Relaxed structures from a DFT study of Ga on Ge's site in Ge (Fd-3m)

They can include metastable forms and reference structures, such as a clean host or a free molecule. Learned potentials proposed many of the starting structures, and made any amorphous part.

A periodic cell (GaGe255, charge -1), relaxed in HSE06:
256
Lattice="-11.372 11.372 11.372 11.372 -11.372 11.372 11.372 11.372 -11.372" pbc="T T T"
Ge 8.527 8.532 -8.528
Ge 11.35 11.375 -8.532
Ge 8.532 14.194 -8.532
Ge 7.107 7.108 -7.108
Ge 12.794 7.111 -7.109
Ge 9.955 9.947 -7.103
Ge 7.102 12.799 -7.103
Ge 8.527 5.686 -5.684
Ge 14.213 5.688 -5.688
Ge 5.684 8.527 -5.684
Ge 11.369 8.525 -5.682
Ge 8.527 11.371 -5.689
Ge 5.681 14.212 -5.681
Ge 7.104 4.265 -4.264
Ge 12.794 4.265 -4.264
Ge 4.262 7.106 -4.263
Ge 9.951 7.104 -4.261
Ge 7.107 9.951 -4.265
Ge 4.26 12.794 -4.26
Ge 8.525 2.842 -2.842
Ge 14.217 2.844 -2.842
Ge 5.679 5.681 -2.838
Ge 11.371 5.683 -2.84
Ge 2.838 8.522 -2.837
Ge 8.527 8.527 -2.842
Ge 5.684 11.37 -2.842
Ge 2.839 14.214 -2.84
Ge 1.408 1.434 -1.409
Ge 7.102 1.422 -1.42
Ge 12.795 1.423 -1.42
Ge 18.492 1.423 -1.42
Ge 4.25 4.263 -1.42
Ge 9.948 4.263 -1.42
Ge 15.641 4.264 -1.42
Ge 1.42 7.093 -1.419
Ge 7.104 7.106 -1.422
Ge 12.794 7.107 -1.421
Ge 4.263 9.948 -1.421
Ge 9.95 9.951 -1.423
Ge 1.419 12.791 -1.419
Ge 7.107 12.793 -1.423
Ge 4.264 15.637 -1.421
Ge 1.42 18.484 -1.421
Ge 8.526 0 0
Ge 14.217 0.001 0.002
Ge 19.903 0.003 0.021
Ga 0 2.842 -0.001
Ge 5.677 2.842 0
Ge 11.371 2.843 0.001
Ge 17.066 2.843 0.001
Ge 2.84 5.683 0.022
Ge 8.525 5.685 0.001
Ge 14.217 5.686 -0.001
Ge -0.001 8.52 0.001
Ge 5.69 8.533 0.003
Ge 11.371 8.529 0
Ge 2.842 11.369 0.002
Ge 8.531 11.374 0
Ge -0.001 14.215 0.001
Ge 5.685 14.214 0
Ge 2.842 17.06 -0.001
Ge 0 19.91 0
Ge 1.42 -1.408 1.42
Ge 7.105 -1.421 1.423
Ge 12.794 -1.422 1.422
Ge -1.409 1.435 1.408
Ge 4.25 1.422 1.42
Ge 9.949 1.422 1.421
Ge 15.641 1.422 1.421
Ge 1.408 4.251 1.408
Ge 7.102 4.263 1.421
Ge 12.795 4.263 1.42
Ge -1.421 7.093 1.421
Ge 4.268 7.112 1.417
Ge 9.949 7.107 1.421
Ge 1.42 9.945 1.422
Ge 7.11 9.954 1.421
Ge -1.421 12.792 1.421
Ge 4.263 12.792 1.422
Ge 1.42 15.638 1.42
Ge -1.421 18.485 1.42
Ge 2.838 -2.836 2.838
Ge 8.527 -2.842 2.843
Ge 14.213 -2.845 2.845
Ge 5.679 0.005 2.838
Ge 11.371 0.002 2.841
Ge 17.06 -0.002 2.845
Ge 8.526 2.843 2.843
Ge 14.217 2.842 2.843
Ge 2.84 2.865 2.84
Ge 0.021 5.683 2.841
Ge 5.683 5.687 2.844
Ge 11.371 5.683 2.84
Ge -2.839 8.523 2.839
Ge 2.844 8.527 2.845
Ge 8.529 8.53 2.844
Ge 0 11.369 2.843
Ge 5.687 11.372 2.845
Ge -2.841 14.215 2.841
Ge 2.84 14.215 2.841
Ge -0.001 17.061 2.842
Ge 7.107 -4.265 4.266
Ge 12.793 -4.266 4.268
Ge 4.263 -1.42 4.263
Ge 9.951 -1.419 4.262
Ge 15.636 -1.421 4.265
Ge 1.42 1.423 4.25
Ge 7.104 1.42 4.264
Ge 12.794 1.421 4.265
Ge -1.421 4.263 4.251
Ge 4.269 4.26 4.269
Ge 9.949 4.263 4.264
Ge 15.639 4.265 4.264
Ge -4.263 7.106 4.263
Ge 1.416 7.112 4.27
Ge 7.106 7.107 4.264
Ge 12.793 7.103 4.261
Ge -1.423 9.948 4.265
Ge 4.264 9.95 4.265
Ge 9.949 9.951 4.267
Ge -4.262 12.794 4.261
Ge 1.421 12.793 4.265
Ge 7.108 12.792 4.267
Ge -1.422 15.638 4.264
Ge 4.26 15.636 4.261
Ge 8.527 -5.685 5.689
Ge 14.209 -5.691 5.693
Ge 5.684 -2.841 5.685
Ge 11.369 -2.84 5.683
Ge 2.838 0.005 5.679
Ge 8.527 0 5.685
Ge 14.213 -0.002 5.688
Ge 0 2.843 5.677
Ge 5.69 2.845 5.69
Ge 11.371 2.842 5.686
Ge -2.838 5.681 5.68
Ge 2.844 5.688 5.684
Ge 8.529 5.687 5.688
Ge 14.216 5.685 5.684
Ge -5.685 8.527 5.684
Ge 0.002 8.534 5.691
Ge 5.687 8.53 5.688
Ge 11.373 8.524 5.681
Ge -2.843 11.371 5.685
Ge 2.844 11.373 5.688
Ge 8.533 11.376 5.693
Ge -5.682 14.213 5.682
Ge -0.001 14.215 5.687
Ge 5.681 14.217 5.682
Ge 12.792 -7.11 7.122
Ge 4.264 -4.265 7.108
Ge 9.954 -4.261 7.104
Ge 1.421 -1.42 7.105
Ge 7.107 -1.422 7.108
Ge 12.793 -1.425 7.109
Ge -1.421 1.423 7.102
Ge 4.263 1.421 7.105
Ge 9.95 1.42 7.109
Ge -4.264 4.265 7.105
Ge 1.42 4.264 7.103
Ge 7.11 4.263 7.111
Ge 12.793 4.265 7.108
Ge -7.108 7.107 7.108
Ge -1.422 7.107 7.105
Ge 4.264 7.107 7.108
Ge 9.949 7.11 7.108
Ge 12.788 9.945 7.102
Ge -4.265 9.95 7.108
Ge 1.42 9.954 7.112
Ge 7.109 9.952 7.109
Ge -7.103 12.798 7.103
Ge -1.423 12.794 7.108
Ge 4.266 12.793 7.109
Ge 7.102 15.631 7.104
Ge 8.531 -8.508 8.532
Ge 5.687 -5.684 8.528
Ge 11.35 -5.689 8.533
Ge 2.841 -2.841 8.527
Ge 8.527 -2.846 8.529
Ge -0.001 0.001 8.526
Ge 5.684 0.001 8.528
Ge 11.37 -0.003 8.531
Ge -2.843 2.842 8.526
Ge 2.842 2.844 8.526
Ge 8.531 2.843 8.532
Ge -5.685 5.685 8.528
Ge 0.001 5.686 8.527
Ge 5.687 5.687 8.53
Ge 11.372 5.688 8.53
Ge -8.528 8.531 8.527
Ge -2.842 8.527 8.528
Ge 2.844 8.531 8.531
Ge 8.534 8.535 8.534
Ge -5.689 11.37 8.528
Ge 0 11.375 8.533
Ge 5.692 11.376 8.534
Ge -8.532 14.193 8.532
Ge 1.42 1.423 9.949
Ge -1.421 4.263 9.949
Ge 4.264 4.264 9.95
Ge 9.963 -7.121 9.964
Ge 7.102 -4.26 9.956
Ge 4.26 -1.418 9.951
Ge 9.951 -1.427 9.952
Ge 7.107 1.42 9.951
Ge 9.951 4.266 9.952
Ge -4.261 7.103 9.951
Ge 1.421 7.107 9.95
Ge 7.108 7.11 9.95
Ge -7.103 9.945 9.955
Ge -1.423 9.951 9.951
Ge 4.267 9.952 9.951
Ge 9.952 9.964 9.952
Ge 8.531 -5.689 11.351
Ge 5.681 -2.838 11.37
Ge 2.839 0.003 11.372
Ge 8.529 -0.003 11.372
Ge -0.001 2.843 11.372
Ge 5.685 2.843 11.372
Ge -2.841 5.683 11.372
Ge 2.84 5.683 11.373
Ge 8.529 5.689 11.373
Ge -5.682 8.524 11.37
Ge 0 8.529 11.373
Ge 5.681 8.524 11.375
Ge -8.532 11.374 11.35
Ge 7.121 -7.109 12.793
Ge 4.266 -4.265 12.794
Ge 1.42 -1.421 12.795
Ge 7.108 -1.424 12.795
Ge -1.421 1.422 12.795
Ge 4.263 1.422 12.795
Ge -4.265 4.264 12.795
Ge 1.419 4.263 12.796
Ge 7.107 4.266 12.793
Ge -7.109 7.11 12.794
Ge -1.422 7.107 12.795
Ge 4.26 7.104 12.793
Ge 7.102 9.946 12.789
Ge 5.692 -5.691 14.21
Ge 2.844 -2.845 14.214
Ge 0 0 14.218
Ge 5.687 -0.001 14.214
Ge -2.843 2.843 14.218
Ge 2.842 2.842 14.218
Ge -5.688 5.687 14.215
Ge -0.002 5.685 14.219
Ge 5.684 5.685 14.217
Ge 4.264 -1.421 15.637
Ge 1.42 1.422 15.642
Ge -1.421 4.263 15.642
Ge 4.263 4.265 15.639
Ge 2.844 -0.002 17.06
Ge 0 2.842 17.067
Ge -1.421 1.422 18.494
Ge 0.021 0.002 19.903

A periodic cell (GaGe255, charge -1), relaxed in r2SCAN:
256
Lattice="-11.352 11.352 11.352 11.352 -11.352 11.352 11.352 11.352 -11.352" pbc="T T T"
Ge 8.512 8.516 -8.512
Ge 11.33 11.356 -8.518
Ge 8.517 14.168 -8.518
Ge 7.095 7.095 -7.095
Ge 12.771 7.098 -7.096
Ge 9.937 9.929 -7.091
Ge 7.09 12.776 -7.091
Ge 8.512 5.675 -5.674
Ge 14.188 5.677 -5.677
Ge 5.674 8.512 -5.674
Ge 11.349 8.51 -5.672
Ge 8.512 11.351 -5.678
Ge 5.671 14.187 -5.672
Ge 7.092 4.257 -4.256
Ge 12.771 4.257 -4.256
Ge 4.255 7.093 -4.255
Ge 9.933 7.092 -4.253
Ge 7.095 9.933 -4.257
Ge 4.253 12.771 -4.253
Ge 8.511 2.837 -2.837
Ge 14.192 2.839 -2.837
Ge 5.669 5.671 -2.833
Ge 11.351 5.673 -2.835
Ge 2.832 8.507 -2.833
Ge 8.512 8.512 -2.837
Ge 5.674 11.35 -2.837
Ge 2.835 14.19 -2.835
Ge 1.402 1.435 -1.403
Ge 7.089 1.42 -1.418
Ge 12.772 1.42 -1.417
Ge 18.461 1.42 -1.417
Ge 4.242 4.256 -1.417
Ge 9.931 4.256 -1.418
Ge 15.614 4.256 -1.418
Ge 1.417 7.081 -1.417
Ge 7.092 7.094 -1.419
Ge 12.771 7.095 -1.419
Ge 4.255 9.93 -1.419
Ge 9.933 9.933 -1.42
Ge 1.417 12.769 -1.417
Ge 7.095 12.771 -1.42
Ge 4.256 15.61 -1.419
Ge 1.417 18.452 -1.418
Ge 8.511 0.001 -0.001
Ge 14.192 0.001 0.001
Ge 19.869 0.004 0.022
Ga -0.001 2.838 0
Ge 5.666 2.838 0
Ge 11.351 2.838 0
Ge 17.036 2.838 0
Ge 2.833 5.672 0.022
Ge 8.511 5.675 0.001
Ge 14.192 5.675 -0.001
Ge -0.001 8.505 0
Ge 5.68 8.518 0.003
Ge 11.351 8.514 0
Ge 2.837 11.349 0.001
Ge 8.516 11.355 0
Ge -0.001 14.19 0
Ge 5.675 14.19 0
Ge 2.837 17.031 -0.001
Ge -0.001 19.875 0
Ge 1.417 -1.405 1.418
Ge 7.092 -1.418 1.42
Ge 12.771 -1.419 1.419
Ge -1.404 1.435 1.403
Ge 4.242 1.42 1.418
Ge 9.931 1.42 1.418
Ge 15.614 1.42 1.418
Ge 1.402 4.241 1.403
Ge 7.089 4.256 1.418
Ge 12.772 4.256 1.418
Ge -1.418 7.081 1.418
Ge 4.26 7.099 1.414
Ge 9.931 7.095 1.419
Ge 1.417 9.928 1.418
Ge 7.098 9.936 1.419
Ge -1.418 12.769 1.418
Ge 4.256 12.77 1.419
Ge 1.417 15.611 1.418
Ge -1.419 18.452 1.418
Ge 2.832 -2.832 2.833
Ge 8.512 -2.837 2.837
Ge 14.188 -2.84 2.84
Ge 5.669 0.005 2.833
Ge 11.351 0.003 2.836
Ge 17.03 -0.001 2.84
Ge 8.511 2.839 2.838
Ge 14.192 2.837 2.838
Ge 2.834 2.859 2.834
Ge 0.021 5.672 2.834
Ge 5.673 5.677 2.84
Ge 11.352 5.673 2.836
Ge -2.834 8.507 2.833
Ge 2.839 8.511 2.84
Ge 8.514 8.515 2.84
Ge 0 11.349 2.838
Ge 5.677 11.353 2.84
Ge -2.836 14.19 2.836
Ge 2.835 14.19 2.836
Ge -0.002 17.031 2.837
Ge 1.417 1.42 4.243
Ge -1.418 4.256 4.243
Ge 7.095 -4.257 4.258
Ge 12.771 -4.258 4.26
Ge 4.255 -1.417 4.255
Ge 9.933 -1.416 4.254
Ge 15.609 -1.419 4.257
Ge 7.092 1.419 4.256
Ge 12.771 1.419 4.257
Ge 4.26 4.252 4.261
Ge 9.931 4.257 4.257
Ge 15.611 4.257 4.256
Ge -4.256 7.093 4.255
Ge 1.413 7.099 4.261
Ge 7.094 7.095 4.257
Ge 12.77 7.091 4.254
Ge -1.42 9.93 4.256
Ge 4.256 9.933 4.257
Ge 9.932 9.934 4.26
Ge -4.254 12.771 4.254
Ge 1.418 12.77 4.257
Ge 7.095 12.77 4.26
Ge -1.419 15.61 4.257
Ge 4.253 15.609 4.254
Ge 8.512 -5.675 5.679
Ge 14.184 -5.681 5.683
Ge 5.674 -2.836 5.674
Ge 11.349 -2.834 5.672
Ge 2.832 0.005 5.67
Ge 8.512 0.001 5.675
Ge 14.188 -0.002 5.678
Ge -0.001 2.838 5.667
Ge 5.68 2.84 5.68
Ge 11.351 2.838 5.676
Ge -2.834 5.671 5.67
Ge 2.839 5.677 5.674
Ge 8.514 5.677 5.678
Ge 14.191 5.675 5.675
Ge -5.675 8.512 5.674
Ge 0.002 8.518 5.68
Ge 5.677 8.516 5.678
Ge 11.354 8.51 5.672
Ge -2.838 11.35 5.675
Ge 2.839 11.353 5.678
Ge 8.518 11.357 5.683
Ge -5.672 14.187 5.672
Ge -0.001 14.19 5.676
Ge 5.671 14.192 5.672
Ge 12.769 -7.096 7.109
Ge 4.257 -4.257 7.095
Ge 9.937 -4.253 7.091
Ge 1.419 -1.418 7.092
Ge 7.095 -1.419 7.095
Ge 12.771 -1.422 7.096
Ge -1.419 1.42 7.09
Ge 4.255 1.419 7.092
Ge 9.933 1.418 7.096
Ge -4.257 4.257 7.092
Ge 1.417 4.256 7.09
Ge 7.098 4.257 7.099
Ge 12.77 4.258 7.096
Ge -7.096 7.095 7.095
Ge -1.42 7.094 7.093
Ge 4.256 7.095 7.095
Ge 9.932 7.098 7.096
Ge -4.258 9.933 7.095
Ge 1.418 9.936 7.099
Ge 7.096 9.935 7.097
Ge 12.765 9.929 7.091
Ge -7.092 12.776 7.091
Ge -1.421 12.771 7.096
Ge 4.259 12.771 7.096
Ge 7.09 15.604 7.091
Ge 8.517 -8.492 8.518
Ge 5.678 -5.675 8.513
Ge 11.33 -5.68 8.518
Ge 2.836 -2.836 8.513
Ge 8.512 -2.84 8.513
Ge -0.002 0.001 8.511
Ge 5.674 0.001 8.513
Ge 11.35 -0.003 8.515
Ge -2.838 2.837 8.511
Ge 2.837 2.839 8.511
Ge 8.516 2.838 8.517
Ge -5.675 5.675 8.513
Ge 0 5.675 8.511
Ge 5.677 5.677 8.515
Ge 11.352 5.679 8.515
Ge -8.513 8.516 8.513
Ge -2.838 8.512 8.513
Ge 2.839 8.516 8.515
Ge 8.518 8.52 8.519
Ge -5.679 11.351 8.513
Ge 0 11.355 8.517
Ge 5.682 11.357 8.519
Ge -8.519 14.168 8.518
Ge 9.948 -7.111 9.949
Ge 7.09 -4.253 9.938
Ge 4.253 -1.416 9.934
Ge 9.933 -1.424 9.934
Ge 1.417 1.42 9.932
Ge 7.095 1.418 9.933
Ge -1.418 4.256 9.932
Ge 4.256 4.257 9.932
Ge 9.934 4.259 9.934
Ge -4.254 7.091 9.934
Ge 1.418 7.095 9.932
Ge 7.095 7.098 9.933
Ge -7.092 9.929 9.938
Ge -1.421 9.933 9.933
Ge 4.259 9.934 9.933
Ge 9.934 9.947 9.934
Ge 8.517 -5.68 11.331
Ge 5.671 -2.834 11.35
Ge -5.672 8.51 11.35
Ge -8.518 11.356 11.33
Ge 2.835 0.003 11.352
Ge 8.514 -0.003 11.351
Ge -0.001 2.838 11.352
Ge 5.675 2.838 11.352
Ge -2.836 5.673 11.352
Ge 2.835 5.673 11.353
Ge 8.514 5.679 11.353
Ge -0.001 8.514 11.352
Ge 5.671 8.51 11.355
Ge 7.109 -7.096 12.77
Ge 4.259 -4.258 12.772
Ge 1.418 -1.419 12.772
Ge 7.095 -1.422 12.772
Ge -1.418 1.42 12.773
Ge 4.256 1.419 12.772
Ge -4.257 4.257 12.772
Ge 1.417 4.256 12.773
Ge 7.095 4.258 12.771
Ge -7.097 7.098 12.772
Ge -1.419 7.095 12.772
Ge 4.253 7.092 12.771
Ge 7.09 9.929 12.766
Ge 5.682 -5.681 14.185
Ge 2.839 -2.84 14.189
Ge 0 0.001 14.193
Ge 5.677 -0.001 14.189
Ge -2.838 2.839 14.193
Ge 2.837 2.837 14.193
Ge -5.678 5.677 14.189
Ge -0.002 5.675 14.193
Ge 5.674 5.675 14.192
Ge 4.256 -1.419 15.609
Ge 1.417 1.42 15.614
Ge -1.419 4.256 15.614
Ge 4.255 4.257 15.612
Ge 2.839 -0.001 17.03
Ge -0.001 2.838 17.037
Ge -1.418 1.42 18.461
Ge 0.021 0.004 19.87
